Relaxed surfaces of Y2B3C2 (Cmmm)

Miller indices refer to the conventional cell with roughly a = 3.4 Å, b = 13.8 Å, c = 3.6 Å. A slab's termination, or an adsorbate's site, needn't be the most stable one. Unless it was free, the lattice is the bulk crystal's, which may come from another functional.

A (111) slab (15 B, 10 C and 10 Y atoms), relaxed in r2SCAN:
35
Lattice="4.9796 0 0 1.1571 6.9614 0 0 0 26.1359" pbc="T T F"
C 5.952 6.158 7.947
B 0.912 4.709 7.978
Y 3.471 5.732 8.019
B 4.801 0.646 8.102
C 4.831 2.04 8.368
Y 2.35 2.465 8.449
B 4.786 3.544 8.658
B 3.651 4.138 10.161
C 3.65 5.649 10.428
Y 1.156 5.236 10.469
B 2.49 0.111 10.609
C 2.488 1.531 10.778
Y 4.983 1.945 10.878
B 2.489 3.024 11.134
B 1.335 3.599 12.576
Y 3.822 4.679 12.831
C 1.345 5.098 12.917
B 1.333 6.518 13.068
C 0.163 0.977 13.219
Y 2.666 1.397 13.305
B 5.153 2.476 13.56
B 3.999 3.051 15.002
Y 1.505 4.13 15.258
C 4 4.545 15.358
B 3.997 5.964 15.527
C 2.838 0.427 15.708
Y 0.352 0.839 15.667
B 2.837 1.938 15.974
B 1.702 2.531 17.478
Y 4.138 3.61 17.687
C 1.657 4.035 17.768
B 1.687 5.43 18.034
Y 3.017 0.343 18.117
B 0.597 1.367 18.158
C 1.693 6.879 18.189

A (101) slab (27 B, 18 C and 18 Y atoms), relaxed in r2SCAN:
63
Lattice="4.9796 0 0 0 13.6995 0 0 0 25.2343" pbc="T T F"
B 4.847 0 7.557
C 4.794 1.455 7.551
C 4.794 12.244 7.551
Y 2.321 1.837 7.741
Y 2.321 11.863 7.741
B 4.764 2.874 7.899
B 4.764 10.825 7.899
B 3.644 3.884 8.842
B 3.706 6.85 8.84
B 3.644 9.815 8.842
Y 1.184 4.965 8.862
C 3.679 5.411 8.884
C 3.679 8.288 8.884
Y 1.184 8.735 8.862
B 2.461 0 10.09
C 2.498 1.442 10.119
C 2.498 12.258 10.119
Y 0.006 1.831 10.21
B 2.481 2.98 10.156
B 2.481 10.72 10.156
Y 0.006 11.869 10.21
C 1.326 5.415 11.332
C 1.326 8.284 11.332
B 1.325 3.875 11.355
Y 3.822 4.982 11.374
B 1.333 6.85 11.353
Y 3.822 8.718 11.374
B 1.325 9.825 11.355
B 0.176 0 12.617
C 0.176 1.439 12.617
Y 2.665 1.878 12.617
B 0.176 2.981 12.617
B 0.176 10.719 12.617
Y 2.665 11.822 12.617
C 0.176 12.26 12.617
B 4.006 3.875 13.879
Y 1.508 4.982 13.861
C 4.005 5.415 13.902
B 3.998 6.85 13.881
C 4.005 8.284 13.902
Y 1.508 8.718 13.861
B 4.006 9.825 13.879
Y 0.346 1.831 15.024
Y 0.346 11.869 15.024
B 2.87 0 15.145
C 2.833 1.442 15.115
B 2.85 2.98 15.078
B 2.85 10.72 15.078
C 2.833 12.258 15.115
B 1.687 3.884 16.392
Y 4.147 4.965 16.372
C 1.651 5.411 16.35
B 1.625 6.85 16.394
C 1.651 8.288 16.35
Y 4.147 8.735 16.372
B 1.687 9.815 16.392
B 0.567 2.874 17.335
B 0.567 10.825 17.335
Y 3.01 1.837 17.493
Y 3.01 11.863 17.493
B 0.484 0 17.678
C 0.537 1.455 17.683
C 0.537 12.244 17.683
